Relaxed crystal structures

Zn3In2F8 (C2/m), relaxed in r2SCAN+rVV10:
{"group": "C2/m", "cell": {"a": 14.21, "b": 6.067, "c": 5.247, "beta": 108.76}, "sites": [["Zn", "2a", 0, 0, 0], ["Zn", "4h", 0, 0.257, 0.5], ["In", "4i", 0.3077, 0, 0.8385], ["F", "4i", 0.0761, 0, 0.399], ["F", "4i", 0.4137, 0, 0.5643], ["F", "8j", 0.0788, 0.2413, 0.8953]]}

ZnInO(BO3) (Pnma), relaxed in r2SCAN+rVV10:
{"group": "Pnma", "cell": {"a": 9.53, "b": 3.307, "c": 9.459}, "sites": [["In", "4c", 0.1233, 0.25, 0.5784], ["Zn", "4c", 0.0903, 0.25, 0.1868], ["B", "4c", 0.1639, 0.25, 0.8807], ["O", "4c", 0.0222, 0.25, 0.8681], ["O", "4c", 0.25, 0.25, 0.7629], ["O", "4c", 0.2265, 0.25, 0.0156], ["O", "4c", 0.0125, 0.25, 0.3808]]}

ZnInGaO4 (P2/m), relaxed in r2SCAN+rVV10:
{"group": "P2/m", "cell": {"a": 5.746, "b": 3.289, "c": 8.795, "beta": 103.13}, "sites": [["In", "1a", 0, 0, 0], ["In", "1e", 0.5, 0.5, 0], ["Zn", "2m", 0.216, 0, 0.6516], ["Ga", "2n", 0.7114, 0.5, 0.6427], ["O", "2m", 0.2893, 0, 0.8822], ["O", "2n", 0.7894, 0.5, 0.8688], ["O", "2m", 0.1379, 0, 0.3803], ["O", "2n", 0.6223, 0.5, 0.3926]]}

ZnInAlO4 (P2/m), relaxed in r2SCAN+rVV10:
{"group": "P2/m", "cell": {"a": 5.701, "b": 3.251, "c": 8.634, "beta": 103.77}, "sites": [["In", "1a", 0, 0, 0], ["In", "1e", 0.5, 0.5, 0], ["Zn", "2m", 0.2116, 0, 0.6474], ["Al", "2n", 0.7081, 0.5, 0.6384], ["O", "2m", 0.2866, 0, 0.8804], ["O", "2n", 0.785, 0.5, 0.8612], ["O", "2m", 0.1491, 0, 0.3788], ["O", "2n", 0.6179, 0.5, 0.3968]]}

ZnInBr3 (Pnma), relaxed in r2SCAN+rVV10:
{"group": "Pnma", "cell": {"a": 9.36, "b": 3.855, "c": 14.975}, "sites": [["Zn", "4c", 0.1599, 0.25, 0.0555], ["In", "4c", 0.4621, 0.25, 0.8253], ["Br", "4c", 0.2704, 0.25, 0.2085], ["Br", "4c", 0.1771, 0.25, 0.4969], ["Br", "4c", 0.0248, 0.25, 0.8989]]}

ZnIn2S4 (P4122), relaxed in r2SCAN+rVV10:
{"group": "P4_122", "cell": {"a": 7.524, "c": 10.617}, "sites": [["Zn", "4a", 0, 0.2357, 0], ["In", "4b", 0.5, 0.2396, 0], ["In", "4c", 0.2497, 0.2497, 0.375], ["S", "8d", 0.9863, 0.2421, 0.2358], ["S", "8d", 0.5245, 0.2423, 0.2453]]}

ZnInO(PO4) (Pnma), relaxed in r2SCAN+rVV10:
{"group": "Pnma", "cell": {"a": 7.573, "b": 6.618, "c": 7.595}, "sites": [["Zn", "4a", 0, 0, 0], ["In", "4c", 0.348, 0.75, 0.2078], ["P", "4c", 0.3714, 0.25, 0.1461], ["O", "4c", 0.0863, 0.75, 0.1327], ["O", "4c", 0.2077, 0.25, 0.0247], ["O", "4c", 0.5424, 0.25, 0.0427], ["O", "8d", 0.3635, 0.436, 0.2692]]}

ZnInO(PO4) (P212121), relaxed in r2SCAN+rVV10:
{"group": "P2_12_12_1", "cell": {"a": 7.589, "b": 6.627, "c": 7.573}, "sites": [["Zn", "4a", 0.0093, 0.0117, 0.2567], ["In", "4a", 0.3454, 0.7474, 0.4587], ["P", "4a", 0.3743, 0.2482, 0.3952], ["O", "4a", 0.0845, 0.7562, 0.3821], ["O", "4a", 0.2121, 0.2416, 0.2721], ["O", "4a", 0.5453, 0.26, 0.2926], ["O", "4a", 0.3589, 0.4332, 0.5194], ["O", "4a", 0.3717, 0.0617, 0.5172]]}

ZnInO(PO4) (Pnnm), relaxed in r2SCAN+rVV10:
{"group": "Pnnm", "cell": {"a": 8.24, "b": 8.202, "c": 6.27}, "sites": [["In", "4e", 0, 0, 0.2359], ["Zn", "4g", 0.3649, 0.1389, 0.5], ["P", "4g", 0.2464, 0.2607, 0], ["O", "4g", 0.3971, 0.3621, 0.5], ["O", "4g", 0.4182, 0.3481, 0], ["O", "4g", 0.123, 0.4021, 0], ["O", "8h", 0.2302, 0.1568, 0.2032]]}

ZnInO(PO4) (C2/c), relaxed in r2SCAN+rVV10:
{"group": "C2/c", "cell": {"a": 7.885, "b": 7.882, "c": 7.243, "beta": 122.19}, "sites": [["Zn", "4b", 0, 0.5, 0], ["In", "4c", 0.25, 0.25, 0], ["P", "4e", 0, 0.1238, 0.25], ["O", "4e", 0, 0.6167, 0.25], ["O", "8f", 0.0361, 0.2395, 0.1031], ["O", "8f", 0.8148, 0.0083, 0.1234]]}
